Relaxed structures: P63/mmc Ti3AlC2(0001) on I41/a AgTcO4(101)

8 cells of Ti3AlC2(0001) on 2 of AgTcO4(101), with [1-100] along [010]; the film is strained by +2.6% and −1.6% in the plane and −0.1% along its normal. The learned potential PET-MAD placed the film on the substrate, for up to three pairs of terminations. DFT then relaxed up to 6 Å on each side of the interface, with the rest of the substrate held and the rest of the film rigid, and the same atoms of each slab alone.

The strained slab of P63/mmc Ti3AlC2(0001) alone (16 Al, 32 C and 48 Ti atoms), relaxed in r2SCAN+rVV10:
96
Lattice="5.2266 0 0 0 12.5828 0 0 0 30.24" pbc="T T F"
Ti 2.859 1.457 7.024
Ti 0.246 3.029 7.024
Ti 2.859 4.602 7.024
Ti 0.246 6.175 7.024
Ti 2.859 7.748 7.024
Ti 0.246 9.321 7.024
Ti 2.859 10.894 7.024
Ti 0.246 12.466 7.024
C 4.613 1.456 8.032
C 2 3.029 8.032
C 4.613 4.602 8.032
C 2 6.175 8.032
C 4.613 7.748 8.032
C 2 9.321 8.032
C 4.613 10.893 8.032
C 2 12.466 8.032
Ti 1.129 1.457 9.361
Ti 3.743 3.03 9.361
Ti 1.129 4.603 9.362
Ti 3.742 6.175 9.361
Ti 1.129 7.748 9.361
Ti 3.742 9.321 9.361
Ti 1.129 10.894 9.362
Ti 3.742 12.467 9.361
C 2.874 1.457 10.636
C 0.26 3.03 10.636
C 2.873 4.602 10.636
C 0.26 6.175 10.636
C 2.873 7.748 10.636
C 0.26 9.321 10.636
C 2.873 10.894 10.636
C 0.26 12.467 10.636
Ti 4.624 1.457 11.703
Ti 2.011 3.03 11.703
Ti 4.624 4.602 11.703
Ti 2.011 6.175 11.703
Ti 4.624 7.748 11.703
Ti 2.011 9.321 11.703
Ti 4.624 10.894 11.703
Ti 2.011 12.467 11.703
Al 1.149 1.456 13.985
Al 3.762 3.029 13.985
Al 1.149 4.602 13.985
Al 3.762 6.175 13.985
Al 1.149 7.748 13.985
Al 3.762 9.321 13.985
Al 1.149 10.893 13.985
Al 3.762 12.466 13.985
Ti 4.625 1.457 16.267
Ti 2.012 3.03 16.267
Ti 4.625 4.603 16.267
Ti 2.012 6.176 16.267
Ti 4.625 7.749 16.267
Ti 2.012 9.322 16.267
Ti 4.625 10.895 16.267
Ti 2.012 12.467 16.267
C 2.875 1.458 17.339
C 0.262 3.03 17.339
C 2.875 4.603 17.339
C 0.262 6.176 17.339
C 2.875 7.749 17.339
C 0.262 9.322 17.339
C 2.875 10.895 17.339
C 0.262 12.468 17.339
Ti 1.129 1.458 18.625
Ti 3.742 3.03 18.625
Ti 1.129 4.603 18.625
Ti 3.742 6.176 18.625
Ti 1.129 7.749 18.625
Ti 3.742 9.322 18.625
Ti 1.129 10.895 18.625
Ti 3.742 12.467 18.625
C 4.613 1.456 19.906
C 2 3.029 19.906
C 4.613 4.602 19.906
C 2 6.175 19.906
C 4.613 7.747 19.906
C 2 9.32 19.906
C 4.613 10.893 19.906
C 2 12.466 19.906
Ti 2.864 1.456 20.987
Ti 0.251 3.029 20.987
Ti 2.864 4.602 20.987
Ti 0.251 6.175 20.987
Ti 2.864 7.747 20.987
Ti 0.251 9.32 20.987
Ti 2.864 10.893 20.987
Ti 0.251 12.466 20.987
Al 1.101 1.458 23.223
Al 3.714 3.031 23.223
Al 1.101 4.604 23.223
Al 3.714 6.177 23.223
Al 1.101 7.75 23.223
Al 3.714 9.322 23.223
Al 1.101 10.895 23.223
Al 3.714 12.468 23.223

The interface (20 Ag, 16 Al, 32 C, 80 O, 20 Tc and 48 Ti atoms), relaxed in r2SCAN+rVV10:
216
Lattice="5.2266 0 0 0 12.5828 0 0 0 56" pbc="T T F"
O 0.457 0.735 6.932
O 3.07 7.026 6.932
O 1.361 5.299 8.254
O 3.974 11.59 8.254
Tc 5.094 0.298 8.44
Tc 2.481 6.589 8.44
O 4.348 1.703 9.176
O 1.735 7.994 9.176
O 3.834 6.082 9.418
O 1.22 12.374 9.418
Ag 5.14 3.975 9.617
Ag 2.526 10.267 9.617
Ag 2.58 1.335 10.804
Ag 5.193 7.626 10.804
O 1.36 5.572 10.985
O 3.974 11.864 10.985
O 3.331 3.619 11.276
O 0.717 9.91 11.276
O 0.738 2.755 11.694
O 3.352 9.047 11.694
Tc 2.596 4.992 12.03
Tc 5.209 11.283 12.03
O 3.828 6.172 12.282
O 1.214 12.463 12.282
O 3.999 1.218 12.954
O 1.386 7.51 12.954
Tc 0.008 2.388 13.219
Tc 2.622 8.68 13.219
O 1.883 4.615 13.559
O 4.497 10.906 13.559
O 4.497 3.77 13.945
O 1.883 10.061 13.945
O 1.227 1.806 14.296
O 3.84 8.097 14.296
Ag 0 6.07 14.419
Ag 2.613 12.361 14.419
Ag 2.613 3.467 15.607
Ag 0 9.758 15.607
O 4 1.439 15.731
O 1.387 7.731 15.731
O 3.343 5.767 16.082
O 0.73 12.058 16.082
O 0.73 4.922 16.468
O 3.343 11.213 16.468
Tc 0 0.864 16.796
Tc 2.613 7.155 16.796
O 1.227 2.046 17.059
O 3.84 8.337 17.059
O 4 3.37 17.722
O 1.387 9.662 17.722
Tc 0 4.552 17.985
Tc 2.613 10.844 17.985
O 4.497 0.495 18.313
O 1.883 6.786 18.313
O 4.497 5.941 18.699
O 1.883 12.232 18.699
O 1.227 3.977 19.05
O 3.84 10.268 19.05
Ag 2.613 1.949 19.173
Ag 0 8.241 19.173
Ag 2.613 5.638 20.362
Ag 0 11.929 20.362
O 4 3.61 20.485
O 1.387 9.902 20.485
O 0.73 1.647 20.836
O 3.343 7.938 20.836
O 3.343 0.801 21.222
O 0.73 7.093 21.222
Tc 0 3.035 21.55
Tc 2.613 9.326 21.55
O 1.227 4.217 21.813
O 3.84 10.508 21.813
O 4 5.541 22.476
O 1.387 11.833 22.476
Tc 2.613 0.432 22.739
Tc 0 6.723 22.739
O 4.497 2.666 23.068
O 1.883 8.957 23.068
O 1.883 1.82 23.454
O 4.497 8.112 23.454
O 1.227 6.148 23.805
O 3.84 12.439 23.805
Ag 2.613 4.12 23.928
Ag 0 10.412 23.928
Ag 0 1.518 25.116
Ag 2.613 7.809 25.116
O 4 5.781 25.239
O 1.387 12.073 25.239
O 0.73 3.818 25.59
O 3.343 10.109 25.59
O 0.826 9.363 25.902
Tc 5.222 5.195 26.299
O 3.393 3.001 26.387
Tc 2.561 11.482 26.354
O 3.664 0.203 26.615
O 1.25 6.366 26.604
O 3.929 7.821 26.994
Tc 5.05 9.108 27.287
O 1.081 1.458 27.561
Tc 2.563 2.326 27.734
O 1.752 11.158 27.847
O 4.594 4.86 27.901
O 4.277 10.479 28.086
Ag 2.658 6.241 28.425
O 0.843 8.483 28.624
Ag 0.079 12.401 28.984
O 3.661 1.481 29.053
O 2.316 3.496 29.193
O 3.563 7.929 29.537
Ag 0.572 5.117 29.735
Tc 5.12 7.817 30.205
Ag 3.915 10.352 30.5
Tc 3.156 2.295 30.669
O 4.078 0.684 31.643
O 1.277 8.347 31.585
O 1.399 2.336 31.659
O 3.981 3.86 31.672
O 1.41 11.74 31.715
O 1.4 5.379 31.803
O 4.119 6.913 31.793
Ti 2.28 0.7 32.706
Ti 4.856 2.288 32.728
Ti 4.926 11.855 32.737
Ti 2.225 3.903 32.827
Ti 4.873 5.381 32.845
Ti 2.271 6.954 32.8
Ti 2.144 10.205 32.764
Ti 4.877 8.453 32.866
C 3.105 8.57 33.926
C 0.507 10.144 33.912
C 3.125 11.695 33.919
C 0.522 0.692 33.957
C 3.137 2.261 33.965
C 0.517 3.834 34.007
C 3.127 5.417 34.01
C 0.522 6.969 34.013
Ti 3.995 0.687 35.202
Ti 1.387 2.253 35.195
Ti 4.003 3.813 35.224
Ti 1.394 5.401 35.236
Ti 3.994 6.978 35.245
Ti 1.394 8.563 35.219
Ti 3.989 10.133 35.175
Ti 1.393 11.708 35.209
C 2.263 0.683 36.511
C 4.874 2.255 36.518
C 2.259 3.828 36.531
C 4.869 5.405 36.539
C 2.257 6.983 36.528
C 4.868 8.562 36.52
C 2.256 10.13 36.509
C 4.87 11.697 36.512
Ti 0.508 0.685 37.596
Ti 3.122 2.258 37.596
Ti 0.508 3.831 37.596
Ti 3.122 5.404 37.596
Ti 0.508 6.976 37.596
Ti 3.122 8.549 37.596
Ti 0.508 10.122 37.596
Ti 3.122 11.695 37.596
Al 3.983 0.685 39.878
Al 1.37 2.258 39.878
Al 3.983 3.83 39.878
Al 1.37 5.403 39.878
Al 3.983 6.976 39.878
Al 1.37 8.549 39.878
Al 3.983 10.122 39.878
Al 1.37 11.695 39.878
Ti 0.507 0.686 42.16
Ti 3.12 2.259 42.16
Ti 0.507 3.832 42.16
Ti 3.12 5.404 42.16
Ti 0.507 6.977 42.16
Ti 3.12 8.55 42.16
Ti 0.507 10.123 42.16
Ti 3.12 11.696 42.16
C 2.257 0.686 43.232
C 4.871 2.259 43.232
C 2.257 3.832 43.232
C 4.871 5.405 43.232
C 2.257 6.977 43.232
C 4.871 8.55 43.232
C 2.257 10.123 43.232
C 4.871 11.696 43.232
Ti 4.004 0.686 44.518
Ti 1.39 2.259 44.518
Ti 4.004 3.832 44.518
Ti 1.39 5.404 44.518
Ti 4.004 6.977 44.518
Ti 1.39 8.55 44.518
Ti 4.004 10.123 44.518
Ti 1.39 11.696 44.518
C 0.519 0.684 45.799
C 3.132 2.257 45.799
C 0.519 3.83 45.799
C 3.132 5.403 45.799
C 0.519 6.976 45.799
C 3.132 8.549 45.799
C 0.519 10.121 45.799
C 3.132 11.694 45.799
Ti 2.268 0.684 46.88
Ti 4.881 2.257 46.88
Ti 2.268 3.83 46.88
Ti 4.881 5.403 46.88
Ti 2.268 6.976 46.88
Ti 4.881 8.549 46.88
Ti 2.268 10.121 46.88
Ti 4.881 11.694 46.88
Al 4.032 0.686 49.116
Al 1.419 2.259 49.116
Al 4.032 3.832 49.116
Al 1.419 5.405 49.116
Al 4.032 6.978 49.116
Al 1.419 8.551 49.116
Al 4.032 10.123 49.116
Al 1.419 11.696 49.116
